Relaxed crystal structures

Ge3Si9N16 (P-6), relaxed in r2SCAN:
{"group": "P-6", "cell": {"a": 7.709, "c": 5.901}, "sites": [["Ge", "3j", 0.1695, 0.7715, 0], ["Si", "3k", 0.1764, 0.7696, 0.5], ["Si", "6l", 0.8242, 0.2336, 0.2544], ["N", "1c", "1/3", "2/3", 0], ["N", "1d", "1/3", "2/3", 0.5], ["N", "2i", "2/3", "1/3", 0.2546], ["N", "3j", 0.3387, 0.0441, 0], ["N", "3k", 0.3354, 0.0288, 0.5], ["N", "6l", 0.0249, 0.7011, 0.2627]]}

Ac3Si6N11 (P4bm), relaxed in r2SCAN:
{"group": "P4bm", "cell": {"a": 10.385, "c": 4.853}, "sites": [["Ac", "2a", 0, 0, 0], ["Ac", "4c", 0.6806, 0.1806, 0.0178], ["Si", "8d", 0.2102, 0.0773, 0.5205], ["Si", "4c", 0.1153, 0.6153, 0.0285], ["N", "8d", 0.2385, 0.0721, 0.1695], ["N", "8d", 0.0802, 0.176, 0.617], ["N", "4c", 0.1545, 0.6545, 0.6844], ["N", "2b", 0.5, 0, 0.0476]]}

Ac3Si6N11 (P-421m), relaxed in r2SCAN:
{"group": "P-42_1m", "cell": {"a": 10.405, "c": 4.85}, "sites": [["Ac", "2a", 0, 0, 0], ["Ac", "4e", 0.6766, 0.1766, 1.1], ["Si", "8f", 0.2086, 0.0815, 0.4334], ["Si", "4e", 0.1148, 0.6148, 0.0686], ["N", "8f", 0.2425, 0.0703, 0.0837], ["N", "8f", 0.0755, 0.1785, 0.4725], ["N", "4e", 0.1596, 0.6596, 0.4032], ["N", "2c", 0, 0.5, 0.0452]]}

Ac3Si6N11 (Pmmn), relaxed in r2SCAN:
{"group": "Pmmn", "origin": 2, "cell": {"a": 14.719, "b": 14.721, "c": 4.841}, "sites": [["Ac", "4c", 0, 0, 0], ["Ac", "4e", 0.25, 0.0703, 0.9536], ["Ac", "4f", 0.9276, 0.25, 0.8806], ["Si", "8g", 0.0656, 0.1449, 0.4198], ["Si", "8g", 0.1439, 0.9358, 0.4693], ["Si", "4f", 0.1355, 0.25, 0.9227], ["Si", "4e", 0.25, 0.8647, 0.9668], ["N", "8g", 0.0891, 0.1551, 0.0708], ["N", "8g", 0.1561, 0.9145, 0.1184], ["N", "8g", 0.9489, 0.1291, 0.4401], ["N", "8g", 0.1247, 0.0502, 0.5367], ["N", "4f", 0.0899, 0.25, 0.5866], ["N", "4e", 0.25, 0.9096, 0.6319], ["N", "2a", 0.25, 0.25, 0.9205], ["N", "2b", 0.25, 0.75, 0.9915]]}
